Relaxed point defects in Zn2InAgTe4 (I-4)

Each is one defect in a periodic cell, named by the atoms that it adds and removes. Nearby atoms may have rearranged, and its site needn't be the most stable one. Unless it was free, the lattice is the bulk crystal's, which may come from another functional.

Ag in place of one In atom (Ag7In5Te24Zn12, charge -2), relaxed in r2SCAN:
48
Lattice="3.153 -9.4589 -6.2699 3.153 9.4589 -6.2699 9.4589 -3.153 6.2699" pbc="T T T"
Zn 6.296 -0.01 -12.503
Zn 6.394 -3.141 -9.372
Ag 9.437 -0.037 -9.391
Zn 6.213 3.133 -9.357
Te 4.716 -4.593 -7.86
Te 7.876 -1.681 -7.85
Te 4.727 1.667 -7.846
In 6.291 -6.312 -6.271
Zn 9.405 -3.116 -6.344
Ag 6.299 -0.012 -6.257
In 12.582 -0.004 -6.253
Zn 3.217 3.12 -6.343
In 6.314 6.272 -6.262
Zn 3.171 -3.108 -6.22
Zn 9.418 3.106 -6.207
Te 4.593 -7.88 -4.655
Te 7.998 -4.714 -4.685
Te 4.613 -1.587 -4.696
Te 10.874 -1.597 -4.691
Te 7.984 1.571 -4.703
Te 4.612 4.686 -4.678
Te 14.306 -4.725 -4.637
Zn 3.168 -0.086 -3.178
Zn 9.442 0.084 -3.19
Zn 9.447 -6.301 -3.137
Ag 6.26 -3.144 -3.141
Ag 12.605 -3.096 -3.125
Ag 6.358 3.131 -3.139
Ag 12.61 3.155 -3.122
Te 11.048 -11.154 -1.583
Te 7.858 -7.761 -1.6
Te 4.745 -4.875 -1.587
Te 11.047 -4.843 -1.604
Te 1.554 -1.458 -1.555
Te 7.889 -1.453 -1.626
Te 4.725 1.45 -1.609
Te 11.054 1.453 -1.582
Te 7.884 4.857 -1.585
In 9.481 -3.123 -0.003
Zn 6.318 -0.009 -0.039
In 9.483 3.164 -0.003
Te 11.141 -7.864 1.575
Te 7.778 -4.728 1.578
Te 4.864 -1.556 1.577
Te 11.181 -1.55 1.596
Te 7.76 1.565 1.583
Zn 6.314 -3.155 3.126
Ag 9.472 0.004 3.143

Ag in place of one In atom (Ag7In5Te24Zn12, charge -1, atomic moments summing to 0.7 μB), relaxed in r2SCAN:
48
Lattice="3.153 -9.4589 -6.2699 3.153 9.4589 -6.2699 9.4589 -3.153 6.2699" pbc="T T T"
Zn 6.299 -0.005 -12.507
Zn 6.379 -3.141 -9.365
Ag 9.444 -0.035 -9.413
Zn 6.233 3.13 -9.357
Te 4.714 -4.601 -7.868
Te 7.882 -1.663 -7.866
Te 4.718 1.655 -7.861
In 6.295 -6.312 -6.279
Zn 9.408 -3.114 -6.323
Ag 6.295 -0.016 -6.261
In 12.593 0.003 -6.264
Zn 3.212 3.111 -6.305
In 6.314 6.284 -6.261
Zn 3.173 -3.131 -6.225
Zn 9.434 3.124 -6.213
Te 4.6 -7.88 -4.663
Te 7.995 -4.706 -4.688
Te 4.602 -1.571 -4.713
Te 10.873 -1.577 -4.681
Te 7.997 1.562 -4.722
Te 4.622 4.692 -4.67
Te 14.308 -4.723 -4.649
Ag 6.254 -3.142 -3.156
Ag 6.361 3.122 -3.154
Zn 9.445 -6.3 -3.127
Ag 12.596 -3.109 -3.141
Zn 3.162 -0.086 -3.145
Zn 9.439 0.081 -3.141
Ag 12.609 3.158 -3.13
Te 11.052 -11.153 -1.585
Te 7.851 -7.762 -1.601
Te 4.744 -4.862 -1.594
Te 11.051 -4.845 -1.602
Te 1.548 -1.464 -1.554
Te 7.873 -1.459 -1.622
Te 4.734 1.451 -1.615
Te 11.075 1.455 -1.574
Te 7.872 4.85 -1.593
In 9.476 -3.13 -0.002
Zn 6.311 -0.004 -0.034
In 9.477 3.159 0.003
Te 11.142 -7.868 1.587
Te 7.777 -4.726 1.587
Te 4.868 -1.56 1.58
Te 11.181 -1.562 1.603
Te 7.755 1.566 1.585
Zn 6.313 -3.154 3.137
Ag 9.466 0.001 3.133

Zn in place of one Te atom (Ag6In6Te23Zn13, charge +2), relaxed in r2SCAN:
48
Lattice="3.153 -9.4589 -6.2699 3.153 9.4589 -6.2699 9.4589 -3.153 6.2699" pbc="T T T"
Zn 6.265 -3.249 -9.446
Ag 9.729 -0.301 -9.077
Zn 5.935 3.487 -9.051
Te 7.773 -1.694 -7.903
Te 4.617 1.645 -7.87
Te 4.721 -4.68 -7.818
Zn 9.493 -3.073 -6.382
Zn 3.212 -3.109 -6.312
In 12.61 -0.072 -6.264
In 6.41 -6.264 -6.243
In 6.279 0.035 -6.241
Zn 9.397 3.16 -6.227
In 6.25 6.299 -6.236
Te 14.223 -4.782 -4.657
Te 8.094 -4.584 -4.725
Te 4.595 -1.571 -4.676
Te 10.866 -1.559 -4.7
Te 7.975 1.6 -4.666
Te 4.571 4.666 -4.706
Zn 5.995 -7.535 -3.971
Zn 9.497 -6.226 -3.216
Ag 12.526 -3.153 -3.207
Ag 6.305 -3.146 -3.193
Zn 3.142 0.062 -3.198
Zn 9.42 0.009 -3.128
Ag 6.274 3.158 -3.146
Te 11.034 -11.169 -1.66
Te 1.602 -1.488 -1.664
Te 7.874 -7.667 -1.602
Te 11.059 -4.855 -1.602
Te 4.754 -4.815 -1.603
Te 7.845 -1.472 -1.619
Te 4.726 1.462 -1.619
Te 11.02 1.468 -1.626
Te 7.846 4.857 -1.647
Zn 12.218 5.813 -0.386
Zn 6.316 0.021 -0.073
In 9.447 -3.157 -0.029
Zn 12.521 -0.009 -0.019
In 9.369 3.107 -0.037
Te 11.181 -7.878 1.505
Te 4.848 -1.551 1.526
Te 7.761 -4.758 1.571
Te 11.1 -1.551 1.582
Te 7.714 1.536 1.592
Ag 9.464 -6.35 3.09
Zn 6.278 -3.18 3.071
Ag 9.452 0.03 3.121

Zn in place of one Te atom (Ag6In6Te23Zn13, charge -2), loosely relaxed in r2SCAN:
48
Lattice="3.153 -9.4589 -6.2699 3.153 9.4589 -6.2699 9.4589 -3.153 6.2699" pbc="T T T"
Zn 6.172 -3.142 -9.432
Ag 9.427 0.106 -9.299
Zn 6.585 2.835 -9.189
Te 7.827 -1.64 -7.923
Te 4.797 -4.667 -7.816
Te 4.612 1.725 -7.766
Zn 3.199 -3.253 -6.301
Zn 9.461 -3.08 -6.309
In 6.26 0.024 -6.265
In 6.137 -6.683 -5.982
Te 8.049 -4.682 -4.801
Te 14.291 -4.688 -4.774
Te 4.625 -1.637 -4.692
Te 10.945 -1.545 -4.717
Te 8.026 1.606 -4.708
Te 4.566 4.769 -4.685
Zn 4.344 -8.052 -4.565
Zn 9.464 -6.197 -3.22
Ag 6.377 -3.211 -3.176
Ag 12.632 -3.155 -3.16
Ag 6.323 3.214 -3.198
Zn 3.222 -0.023 -3.142
Zn 9.47 0.002 -3.15
Te 1.539 -1.503 -1.729
Te 4.8 1.473 -1.686
Te 11.051 -11.164 -1.602
Te 7.905 -7.666 -1.602
Te 11.097 -4.875 -1.589
Te 7.892 -1.478 -1.602
Te 11.022 1.489 -1.603
Te 7.871 4.91 -1.638
Te 4.744 -4.789 -1.546
Zn 6.274 0.026 -0.089
In 9.534 -9.406 -0.019
Zn 6.323 -6.238 -0.003
In 9.504 -3.165 -0.009
In 3.104 -3.087 -0.032
Zn 0.214 0.073 0.007
In 9.405 3.177 0.024
Zn 12.523 0.026 0.063
Te 11.342 -8.035 1.633
Te 7.767 -4.705 1.618
Te 4.767 -1.438 1.577
Te 7.71 1.543 1.573
Te 11.117 -1.563 1.656
Ag 9.511 -6.437 2.992
Zn 6.276 -3.039 3.101
Ag 9.429 0.076 3.193

Zn in place of one Te atom (Ag6In6Te23Zn13, charge +1, atomic moments summing to 0.6 μB), relaxed in r2SCAN:
48
Lattice="3.153 -9.4589 -6.2699 3.153 9.4589 -6.2699 9.4589 -3.153 6.2699" pbc="T T T"
Zn 6.285 -3.211 -9.42
Ag 9.587 -0.029 -9.218
Zn 6.257 3.164 -9.193
Te 7.835 -1.654 -7.926
Te 4.774 -4.67 -7.818
Te 4.648 1.67 -7.826
Zn 9.462 -3.108 -6.351
Zn 3.207 -3.177 -6.31
In 12.608 -0.004 -6.251
In 6.314 -6.431 -6.155
In 6.285 0.008 -6.243
Zn 9.443 3.179 -6.241
In 6.263 6.313 -6.225
Te 14.248 -4.756 -4.673
Te 8.048 -4.656 -4.744
Te 4.61 -1.611 -4.679
Te 10.893 -1.578 -4.706
Te 8.001 1.595 -4.683
Te 4.581 4.69 -4.689
Zn 5.009 -7.536 -4.054
Zn 9.494 -6.219 -3.212
Ag 6.344 -3.164 -3.173
Ag 12.57 -3.133 -3.16
Zn 3.198 0.048 -3.196
Ag 6.302 3.157 -3.154
Zn 9.449 0.003 -3.143
Te 11.038 -11.118 -1.657
Te 1.612 -1.478 -1.664
Te 7.914 -7.659 -1.593
Te 11.084 -4.866 -1.595
Te 4.765 -4.787 -1.557
Te 7.874 -1.468 -1.609
Te 4.758 1.461 -1.627
Te 11.045 1.479 -1.635
Te 7.858 4.871 -1.642
Zn 12.23 5.86 -0.403
Zn 6.308 0.008 -0.069
In 9.474 -3.162 -0.025
Zn 12.54 0.01 -0.006
In 9.389 3.118 -0.041
Te 11.269 -7.963 1.574
Te 7.777 -4.734 1.601
Te 11.132 -1.557 1.591
Te 4.805 -1.495 1.569
Te 7.729 1.542 1.581
Ag 9.52 -6.369 3.055
Zn 6.275 -3.129 3.085
Ag 9.495 0.062 3.117

Zn in place of one Te atom (Ag6In6Te23Zn13, charge -1, atomic moments summing to 0.5 μB), loosely relaxed in r2SCAN:
48
Lattice="3.153 -9.4589 -6.2699 3.153 9.4589 -6.2699 9.4589 -3.153 6.2699" pbc="T T T"
Zn 6.319 -0.009 -12.418
Zn 6.216 -3.192 -9.392
Zn 6.323 2.966 -9.335
Te 7.841 -1.614 -7.951
Te 4.836 -4.709 -7.757
Te 4.614 1.689 -7.791
Zn 3.246 -3.22 -6.305
Zn 9.479 -3.064 -6.349
In 6.273 0.017 -6.251
In 6.278 -6.607 -5.896
Te 8.097 -4.624 -4.764
Te 14.231 -4.769 -4.689
Te 4.62 -1.611 -4.664
Te 10.941 -1.539 -4.732
Te 8.024 1.604 -4.703
Te 4.587 4.751 -4.689
Zn 4.382 -7.992 -4.616
Zn 9.491 -6.198 -3.214
Ag 6.356 -3.199 -3.155
Ag 12.581 -3.15 -3.158
Zn 9.471 0.003 -3.153
Ag 6.321 3.198 -3.193
Ag 6.346 -9.429 -3.126
Zn 3.213 0.021 -3.115
Te 7.881 -7.678 -1.658
Te 11.078 -11.155 -1.581
Te 4.713 -4.856 -1.631
Te 11.099 -4.882 -1.573
Te 7.901 -1.477 -1.607
Te 1.546 -1.427 -1.621
Te 4.801 1.499 -1.642
Te 11.038 1.484 -1.614
Te 7.875 4.894 -1.644
In 3.119 -3.143 -0.056
Zn 6.303 0.023 -0.09
In 9.495 -9.406 -0.045
Zn 6.295 -6.272 -0.034
In 9.508 -3.161 -0.007
Zn 12.545 0.03 0.047
In 9.392 3.138 -0.01
Te 4.821 -1.518 1.532
Te 11.254 -7.942 1.597
Te 7.763 -4.73 1.58
Te 11.134 -1.556 1.639
Te 7.73 1.533 1.592
Ag 9.513 -6.33 3.083
Zn 6.318 -3.092 3.115
Ag 9.475 0.078 3.194

Zn in place of one Ag atom (Ag5In6Te24Zn13, charge +1), relaxed in r2SCAN:
48
Lattice="3.153 -9.4589 -6.2699 3.153 9.4589 -6.2699 9.4589 -3.153 6.2699" pbc="T T T"
Zn 6.298 -3.155 -9.374
Te 4.69 -4.614 -7.876
Te 7.886 -1.669 -7.861
Te 4.712 1.696 -7.891
In 6.303 -6.266 -6.269
Zn 9.416 -3.154 -6.279
In 6.26 0 -6.269
In 12.606 0.001 -6.266
Zn 3.17 3.108 -6.26
Te 4.622 -7.902 -4.704
Te 8.004 -4.711 -4.665
Te 14.316 -4.733 -4.69
Te 4.604 -1.613 -4.673
Te 10.882 -1.586 -4.689
Te 7.943 1.637 -4.617
Te 4.674 4.674 -4.621
Zn 3.166 -6.31 -3.162
Ag 12.601 -3.156 -3.157
Zn 3.171 0 -3.164
Ag 6.304 -9.446 -3.131
Zn 9.441 -6.308 -3.112
Ag 6.31 -3.152 -3.122
Zn 9.465 -0.003 -3.098
Zn 6.308 3.155 -3.137
Te 4.802 1.523 -1.651
Te 11.01 -11.188 -1.593
Te 7.84 -7.758 -1.569
Te 4.749 -4.859 -1.604
Te 11.052 -4.85 -1.605
Te 7.871 -1.461 -1.589
Te 1.599 -1.449 -1.585
Te 11.086 1.45 -1.58
Te 7.812 4.792 -1.649
Zn 6.302 -6.275 0.012
Zn 12.591 -6.312 -0.008
In 9.471 -3.163 0.001
In 3.2 -3.145 -0.009
Zn 6.349 0.016 -0.01
In 9.462 3.113 0.01
Te 11.153 -7.87 1.595
Te 7.771 -4.749 1.605
Te 11.152 -1.562 1.607
Te 4.855 -1.524 1.58
Te 7.753 1.564 1.617
Zn 6.291 -3.152 3.085
Ag 9.483 -6.296 3.152
Ag 9.431 -0.027 3.155
Zn 9.46 -3.159 6.253

In in place of one Te atom (Ag6In7Te23Zn12, charge +3), loosely relaxed in r2SCAN:
48
Lattice="3.153 -9.4589 -6.2699 3.153 9.4589 -6.2699 9.4589 -3.153 6.2699" pbc="T T T"
In 7.151 0.746 -10.118
Zn 6.285 -3.149 -9.511
Ag 9.673 -0.191 -9.112
Zn 6.021 3.519 -9.052
Te 4.738 -4.612 -7.934
Te 7.797 -1.678 -7.833
Te 4.693 1.677 -7.824
In 6.909 -5.884 -6.78
Zn 3.24 -3.093 -6.322
Zn 9.604 -3.065 -6.249
Zn 9.465 3.142 -6.216
In 6.333 6.289 -6.233
In 6.318 0.064 -6.129
Te 14.244 -4.715 -4.722
Te 8.091 -4.588 -4.664
Te 4.605 -1.583 -4.669
Te 4.611 4.703 -4.69
Te 10.932 -1.491 -4.648
Te 7.986 1.681 -4.596
Zn 9.509 -6.28 -3.185
Ag 6.311 -3.097 -3.152
Ag 12.594 -3.106 -3.169
Zn 3.095 0.021 -3.242
Zn 9.435 0.056 -3.105
Ag 6.204 3.174 -3.006
Te 11.056 -11.105 -1.664
Te 1.638 -1.512 -1.652
Te 7.891 -7.678 -1.605
Te 11.102 -4.857 -1.64
Te 4.821 -4.81 -1.575
Te 7.895 -1.469 -1.606
Te 4.747 1.302 -1.602
Te 11.082 1.507 -1.64
Te 7.866 4.908 -1.634
Zn 12.276 5.889 -0.447
In 9.369 3.103 -0.097
In 9.45 -9.45 -0.026
In 9.477 -3.19 -0.049
Zn 6.396 -0.044 0.018
Zn 12.525 0.057 0.02
Te 11.26 -7.902 1.484
Te 11.126 -1.557 1.544
Te 7.804 -4.75 1.588
Te 4.842 -1.53 1.582
Te 7.764 1.56 1.588
Ag 9.548 -6.358 3.041
Zn 6.332 -3.145 3.069
Ag 9.491 0.013 3.073

In in place of one Te atom (Ag6In7Te23Zn12, charge -3), relaxed in r2SCAN:
48
Lattice="3.153 -9.4589 -6.2699 3.153 9.4589 -6.2699 9.4589 -3.153 6.2699" pbc="T T T"
Ag 9.502 -0.205 -9.477
Zn 6.198 -3.063 -9.444
Te 4.724 -4.548 -7.891
Te 7.867 -1.714 -7.838
Te 4.628 1.803 -7.826
In 6.293 0.088 -6.332
Zn 9.451 -3.115 -6.208
In 5.995 -6.555 -6.045
Te 7.987 -4.725 -4.77
Te 14.288 -4.633 -4.778
Te 4.648 -1.558 -4.734
Te 10.939 -1.496 -4.731
Te 8 1.656 -4.698
Te 4.551 4.792 -4.691
In 4.499 -8.143 -4.325
Zn 3.189 -6.317 -3.237
Zn 9.34 -6.276 -3.183
Ag 6.33 -3.187 -3.168
Ag 12.607 -3.094 -3.157
Zn 3.227 0.015 -3.157
Zn 9.453 0.022 -3.178
Ag 6.288 3.249 -3.153
Ag 12.543 3.14 -3.113
Te 7.765 -7.829 -1.709
Te 11.017 -4.839 -1.654
Te 1.578 -1.456 -1.692
Te 11.079 -11.185 -1.594
Te 4.703 -4.823 -1.611
Te 7.863 -1.438 -1.629
Te 4.74 1.521 -1.645
Te 10.974 1.485 -1.559
Te 7.869 4.926 -1.607
In 9.563 -9.309 -0.052
Zn 6.286 -6.312 -0.117
Zn 12.634 -6.269 -0.067
Zn 6.246 0.049 -0.094
In 3.148 -3.114 -0.044
In 9.462 -3.142 -0.034
Zn 0.219 0.079 0.004
Zn 12.531 0.01 0.055
In 9.37 3.194 0.071
Te 7.761 -4.792 1.505
Te 4.945 -1.611 1.527
Te 11.213 -7.71 1.625
Te 11.092 -1.555 1.643
Te 7.669 1.54 1.593
Zn 6.39 -3.158 3.103
Ag 9.408 0.071 3.195

In in place of one Te atom (Ag6In7Te23Zn12, charge +2, atomic moments summing to 0.6 μB), relaxed in r2SCAN:
48
Lattice="3.153 -9.4589 -6.2699 3.153 9.4589 -6.2699 9.4589 -3.153 6.2699" pbc="T T T"
Zn 6.269 -3.198 -9.413
Ag 9.707 -0.197 -9.119
Zn 5.958 3.521 -8.992
Te 7.804 -1.659 -7.886
Te 4.742 -4.644 -7.82
Te 4.64 1.666 -7.84
Zn 3.232 -3.097 -6.314
Zn 9.461 -3.081 -6.318
In 6.418 -6.286 -6.226
In 12.588 0.009 -6.229
In 6.307 0.059 -6.215
Zn 9.456 3.162 -6.227
In 6.286 6.27 -6.219
In 5.068 -8.699 -5.046
Te 8.056 -4.629 -4.679
Te 4.621 -1.569 -4.673
Te 10.879 -1.554 -4.679
Te 8.013 1.628 -4.652
Te 4.568 4.701 -4.676
Te 14.195 -4.78 -4.632
Zn 9.49 -6.246 -3.179
Ag 6.335 -3.107 -3.161
Ag 12.533 -3.129 -3.164
Zn 3.191 0.07 -3.205
Ag 6.332 3.219 -3.156
Zn 9.457 0.032 -3.117
Te 4.793 1.478 -1.659
Te 11.079 -11.101 -1.583
Te 7.899 -7.677 -1.584
Te 11.067 -4.85 -1.589
Te 4.794 -4.792 -1.579
Te 7.893 -1.454 -1.602
Te 1.625 -1.448 -1.62
Te 11.052 1.499 -1.61
Te 7.858 4.905 -1.609
Zn 12.268 5.916 -0.245
Zn 6.343 0.035 -0.086
In 9.478 -3.145 -0.009
Zn 12.536 0.006 0.003
In 9.372 3.116 -0.033
Te 11.227 -7.863 1.543
Te 4.855 -1.518 1.537
Te 7.757 -4.696 1.603
Te 11.118 -1.536 1.607
Te 7.718 1.548 1.594
Ag 9.473 -6.318 3.072
Ag 9.468 0.069 3.126
Zn 6.326 -3.12 3.168

In in place of one Te atom (Ag6In7Te23Zn12, charge -2, atomic moments summing to 0.5 μB), relaxed in r2SCAN:
48
Lattice="3.153 -9.4589 -6.2699 3.153 9.4589 -6.2699 9.4589 -3.153 6.2699" pbc="T T T"
Zn 6.185 -3.093 -9.449
Ag 9.527 -0.088 -9.346
Zn 6.358 3.083 -9.334
Te 4.743 -4.592 -7.873
Te 7.841 -1.68 -7.875
Te 4.596 1.771 -7.798
Zn 9.46 -3.105 -6.273
In 6.272 0.067 -6.311
In 6.11 -6.536 -6.07
Te 8.02 -4.685 -4.775
Te 14.261 -4.672 -4.78
Te 4.62 -1.575 -4.725
Te 10.934 -1.52 -4.727
Te 8.001 1.636 -4.713
Te 4.555 4.788 -4.692
In 4.467 -8.09 -4.428
Zn 9.406 -6.237 -3.203
Ag 6.331 -3.176 -3.191
Ag 12.613 -3.121 -3.167
Zn 3.197 0.007 -3.155
Zn 9.45 0.02 -3.174
Ag 12.573 3.102 -3.208
Ag 6.3 3.235 -3.183
Te 1.548 -1.486 -1.716
Te 4.761 1.506 -1.676
Te 11.052 -11.163 -1.599
Te 7.858 -7.735 -1.631
Te 4.715 -4.79 -1.588
Te 11.049 -4.845 -1.63
Te 7.865 -1.45 -1.631
Te 10.986 1.492 -1.593
Te 7.865 4.913 -1.631
Zn 6.291 -6.267 -0.06
Zn 12.636 -6.32 -0.057
Zn 6.26 0.045 -0.105
In 9.525 -9.387 -0.033
In 3.122 -3.092 -0.03
In 9.47 -3.141 -0.035
Zn 0.167 0.035 -0.008
In 9.374 3.179 0.031
Zn 12.51 0.038 0.06
Te 4.871 -1.53 1.542
Te 11.223 -7.857 1.601
Te 7.752 -4.729 1.552
Te 11.089 -1.55 1.64
Te 7.683 1.546 1.574
Zn 6.327 -3.098 3.1
Ag 9.407 0.074 3.183

In in place of one Ag atom (Ag5In7Te24Zn12, charge +2), relaxed in r2SCAN:
48
Lattice="3.153 -9.4589 -6.2699 3.153 9.4589 -6.2699 9.4589 -3.153 6.2699" pbc="T T T"
Zn 6.265 -3.12 -9.332
Te 4.678 -4.616 -7.877
Te 7.897 -1.665 -7.865
Te 4.712 1.693 -7.908
In 6.213 -0.041 -6.309
In 6.252 -6.225 -6.219
Zn 9.376 -3.109 -6.221
Te 4.613 -7.908 -4.693
Te 14.327 -4.716 -4.685
Te 4.601 -1.633 -4.675
Te 10.901 -1.582 -4.68
Te 8.026 1.558 -4.704
Te 4.594 4.752 -4.71
Te 8.006 -4.715 -4.65
Zn 3.154 -6.307 -3.18
Ag 12.598 -3.167 -3.152
Zn 3.121 -0.036 -3.222
Ag 6.3 -9.433 -3.131
Zn 9.443 -6.307 -3.095
Ag 6.306 -3.159 -3.124
Zn 9.499 -0.043 -3.058
In 6.312 3.157 -3.121
Te 11.015 -11.177 -1.586
Te 7.846 -7.765 -1.578
Te 4.746 -4.868 -1.622
Te 11.055 -4.85 -1.606
Te 7.868 -1.478 -1.591
Te 1.584 -1.443 -1.592
Te 4.702 1.432 -1.564
Te 11.096 1.458 -1.588
Te 7.91 4.884 -1.553
In 3.244 -3.108 -0.062
In 9.456 -9.449 0.004
Zn 12.578 -6.315 -0.012
Zn 6.352 -6.229 -0.033
In 9.475 -3.173 -0.01
Zn 12.591 -0.097 -0.032
Zn 6.396 -0.025 0.027
In 9.509 3.071 0.067
Te 11.15 -7.867 1.591
Te 7.788 -4.752 1.605
Te 11.128 -1.556 1.6
Te 4.849 -1.515 1.592
Te 7.748 1.564 1.632
Zn 6.345 -3.114 3.046
Ag 9.495 -6.299 3.144
Ag 9.424 -0.026 3.156
Zn 9.461 -3.145 6.249

In in place of one Ag atom (Ag5In7Te24Zn12, charge +1, atomic moments summing to 0.7 μB), relaxed in r2SCAN:
48
Lattice="3.153 -9.4589 -6.2699 3.153 9.4589 -6.2699 9.4589 -3.153 6.2699" pbc="T T T"
Zn 6.283 -3.115 -9.359
Te 4.706 -4.605 -7.871
Te 7.935 -1.708 -7.88
Te 4.72 1.689 -7.883
In 6.272 -0.056 -6.325
In 12.614 -0.004 -6.263
In 6.267 -6.258 -6.223
Zn 9.432 -3.127 -6.217
Te 8.07 1.508 -4.766
Te 4.494 4.833 -4.82
Te 4.604 -7.892 -4.668
Te 8.005 -4.711 -4.655
Te 4.606 -1.612 -4.687
Te 10.924 -1.593 -4.659
Te 14.344 -4.672 -4.644
Zn 3.143 -6.302 -3.155
Zn 3.112 -0.028 -3.207
Ag 6.311 -9.435 -3.144
Zn 9.455 -6.311 -3.116
Ag 6.296 -3.152 -3.126
Ag 12.599 -3.164 -3.125
Zn 9.475 -0.038 -3.103
Ag 12.606 3.145 -3.134
In 6.26 3.171 -3.134
Te 11.059 -11.15 -1.586
Te 7.873 -7.769 -1.594
Te 4.741 -4.861 -1.609
Te 11.049 -4.855 -1.596
Te 7.862 -1.47 -1.593
Te 1.544 -1.447 -1.628
Te 11.037 1.455 -1.615
Te 4.641 1.342 -1.482
Te 7.975 4.91 -1.484
In 3.196 -3.098 -0.07
Zn 12.565 -0.058 -0.066
Zn 6.348 -6.268 -0.036
Zn 12.588 -6.318 -0.006
In 9.462 -3.167 -0.005
Zn 0.017 0.007 -0.011
Zn 6.37 -0.043 0.051
In 9.535 3.117 0.088
Te 11.148 -7.865 1.596
Te 7.765 -4.746 1.597
Te 4.848 -1.563 1.612
Te 11.137 -1.548 1.584
Te 7.762 1.566 1.621
Zn 6.345 -3.122 3.11
Ag 9.451 -0.003 3.149

In in place of one Zn atom (Ag12In13Te48Zn23, charge +1), relaxed in r2SCAN:
96
Lattice="-9.4589 -9.4589 -6.2699 9.4589 -9.4589 -6.2699 6.3059 -6.3059 12.5398" pbc="T T T"
Te 1.552 -17.273 -10.86
Zn -0.039 -15.729 -9.354
Te -1.591 -17.228 -7.852
Te 1.588 -14.299 -7.853
Zn -3.144 -15.767 -6.253
Zn 3.135 -15.778 -6.272
In 6.242 -12.673 -6.307
In -0.008 -12.602 -6.255
Zn -3.133 -9.46 -6.271
Te 4.603 -20.501 -4.682
Te 1.693 -17.33 -4.673
Te -1.696 -14.203 -4.668
Te 4.584 -14.227 -4.662
Te -4.592 -11.017 -4.676
Te 1.697 -11.018 -4.668
Te -1.694 -7.9 -4.674
Te 4.589 -7.907 -4.678
Te 7.908 -11.105 -4.59
Zn 3.155 -18.91 -3.138
Ag 0.002 -15.766 -3.133
Ag 6.302 -15.773 -3.128
Zn -3.145 -12.616 -3.125
Zn 3.143 -12.611 -3.13
Zn 9.496 -12.649 -3.083
Ag -6.259 -9.491 -3.091
Ag -0.003 -9.459 -3.13
Ag 6.257 -9.427 -3.089
Zn -3.15 -6.317 -3.138
Zn 3.14 -6.314 -3.125
Te 1.541 -20.36 -1.613
Te 4.745 -17.47 -1.597
Te -4.746 -14.065 -1.597
Te 1.56 -14.07 -1.596
Te 7.858 -14.076 -1.588
Te -1.556 -11.159 -1.595
Te 4.732 -11.167 -1.585
Te 11.056 -11.154 -1.584
Te -4.735 -7.753 -1.583
Te 1.556 -7.766 -1.591
Te -1.558 -4.862 -1.593
Te 4.763 -4.873 -1.604
Zn 6.308 -18.91 -0.004
In -3.146 -15.762 -0.018
In 3.163 -15.76 -0.009
In 9.452 -15.782 -0.003
Zn -6.293 -12.617 0.001
Zn 0.015 -12.604 -0.007
Zn 6.3 -12.616 0.003
In -3.141 -9.464 -0.002
In 3.152 -9.455 0.009
In 9.456 -9.468 0.019
Zn -0.002 -6.324 0.002
In 3.209 -3.213 0.043
In 0.001 -0.001 -0.002
Te 4.857 -20.475 1.592
Te 1.47 -17.369 1.579
Te 7.755 -17.361 1.6
Te -1.447 -14.174 1.581
Te 4.851 -14.176 1.595
Te 11.142 -14.168 1.58
Te 1.457 -11.051 1.595
Te 7.751 -11.055 1.597
Te -1.461 -7.865 1.597
Te 4.852 -7.865 1.596
Te 1.449 -4.757 1.6
Ag 3.155 -18.917 3.141
Ag 9.447 -18.921 3.135
Zn 6.301 -15.767 3.135
Zn 12.573 -15.795 3.08
Zn 0.05 -15.737 3.082
Ag -3.112 -12.57 3.088
Ag 3.158 -12.61 3.125
Ag 9.449 -12.616 3.132
Zn 6.304 -9.457 3.135
Zn 0.012 -9.447 3.121
Ag 3.159 -6.312 3.147
Te -1.506 -17.318 4.587
Te 14.121 -14.211 4.587
Te 4.715 -17.222 4.674
Te 11.013 -17.213 4.671
Te 1.604 -14.317 4.673
Te 7.892 -14.313 4.668
Te -1.588 -10.899 4.669
Te 4.714 -10.916 4.67
Te 1.594 -8.008 4.675
Te 7.898 -8.004 4.667
In 0.06 -12.554 6.226
Zn 9.431 -15.771 6.262
In 6.299 -12.618 6.26
In 12.55 -12.556 6.311
Zn 3.159 -9.462 6.257
Zn 9.444 -9.457 6.262
Te 4.614 -7.893 7.85
Te 1.714 -11.001 7.878
Te 8.011 -11.036 7.852
Ag 6.269 -9.506 9.356
